Relaxed point defects in Tl3Pd5 (P-3m1)

Each is one defect in a periodic cell, named by the atoms that it adds and removes. Nearby atoms may have rearranged, and its site needn't be the most stable one. Unless it was free, the lattice is the bulk crystal's, which may come from another functional.

One Pd vacancy (Pd29Tl18), relaxed in r2SCAN:
47
Lattice="-9.2869 0 0 4.6435 -8.0427 0 13.9304 -8.0427 11.4135" pbc="T T T"
Pd -6.922 -3.997 0.027
Pd -2.365 -3.997 0.027
Pd -4.643 -0.05 0.027
Tl 4.643 -8.043 0.088
Pd -2.365 -6.727 1.183
Pd 2.365 -6.727 1.183
Pd 0 -2.631 1.183
Tl -4.643 -4.91 1.524
Tl -6.574 -1.566 1.524
Tl -2.713 -1.566 1.524
Tl 0 -5.362 1.687
Pd 0 -8.02 2.905
Pd 4.643 -8.043 2.862
Pd -2.302 -4.033 2.905
Pd 2.302 -4.033 2.905
Tl 4.643 -10.836 3.982
Tl 2.224 -6.646 3.982
Tl 7.063 -6.646 3.982
Pd 2.349 -9.368 4.311
Pd 6.938 -9.368 4.311
Pd 4.643 -5.393 4.311
Tl 9.287 -10.724 4.41
Pd 0 -5.362 4.77
Tl 4.643 -8.043 5.64
Pd 7.039 -12.021 5.752
Pd 11.535 -12.021 5.752
Pd 9.287 -8.128 5.752
Pd 4.643 -10.746 6.842
Pd 2.302 -6.691 6.842
Pd 6.985 -6.691 6.842
Pd 9.287 -10.724 7.282
Tl 2.277 -9.409 7.277
Tl 7.01 -9.409 7.277
Tl 4.643 -5.31 7.277
Tl 0 -5.362 7.482
Pd 4.643 -8.043 8.526
Pd 6.963 -12.065 8.605
Pd 11.611 -12.065 8.605
Pd 9.287 -8.04 8.605
Tl 11.68 -14.704 9.725
Tl 16.181 -14.704 9.725
Tl 13.93 -10.806 9.725
Pd 9.287 -13.461 10.128
Tl 9.287 -10.724 10.11
Pd 6.917 -9.355 10.128
Pd 11.657 -9.355 10.128
Pd 13.93 -13.405 10.352
